Relaxed crystal structures

RaSiO3 (P-1), relaxed in r2SCAN:
{"group": "P-1", "cell": {"a": 7.473, "b": 7.396, "c": 10.333, "alpha": 69.62, "beta": 84.23, "gamma": 75.74}, "sites": [["Ra", "2i", 0.0888, 0.3917, 0.3466], ["Ra", "2i", 0.2381, 0.2523, 0.991], ["Ra", "2i", 0.4132, 0.7701, 0.344], ["Si", "2i", 0.0506, 0.0123, 0.7157], ["Si", "2i", 0.2682, 0.7649, 0.9736], ["Si", "2i", 0.3697, 0.6769, 0.7093], ["O", "2i", 0.0111, 0.7579, 0.3747], ["O", "2i", 0.1438, 0.6091, 0.0509], ["O", "2i", 0.1241, 0.0889, 0.2567], ["O", "2i", 0.1407, 0.9765, 0.866], ["O", "2i", 0.22, 0.892, 0.6366], ["O", "2i", 0.2749, 0.4961, 0.7262], ["O", "2i", 0.3793, 0.8288, 0.0691], ["O", "2i", 0.4509, 0.3417, 0.3895], ["O", "2i", 0.4169, 0.6847, 0.8606]]}

MgSiO3 (P-1), relaxed in r2SCAN:
{"group": "P-1", "cell": {"a": 6.265, "b": 6.334, "c": 8.415, "alpha": 71.29, "beta": 88.07, "gamma": 81.74}, "sites": [["Mg", "2i", 0.0609, 0.434, 0.3319], ["Mg", "2i", 0.1896, 0.2998, 1.0106], ["Mg", "2i", 0.3809, 0.7374, 0.3885], ["Si", "2i", 0.0655, 0.025, 0.697], ["Si", "2i", 0.2925, 0.797, 1.0113], ["Si", "2i", 0.4111, 0.6703, 0.7236], ["O", "2i", 0.0415, 0.7238, 0.4138], ["O", "2i", 0.1353, 0.6051, 0.075], ["O", "2i", 0.1015, 0.1541, 0.2611], ["O", "2i", 0.1604, 1.0287, 0.8774], ["O", "2i", 0.2841, 0.9222, 0.61], ["O", "2i", 0.2451, 0.4918, 0.768], ["O", "2i", 0.3934, 0.864, 0.1526], ["O", "2i", 0.4054, 0.3929, 0.401], ["O", "2i", 0.489, 0.7118, 0.8948]]}
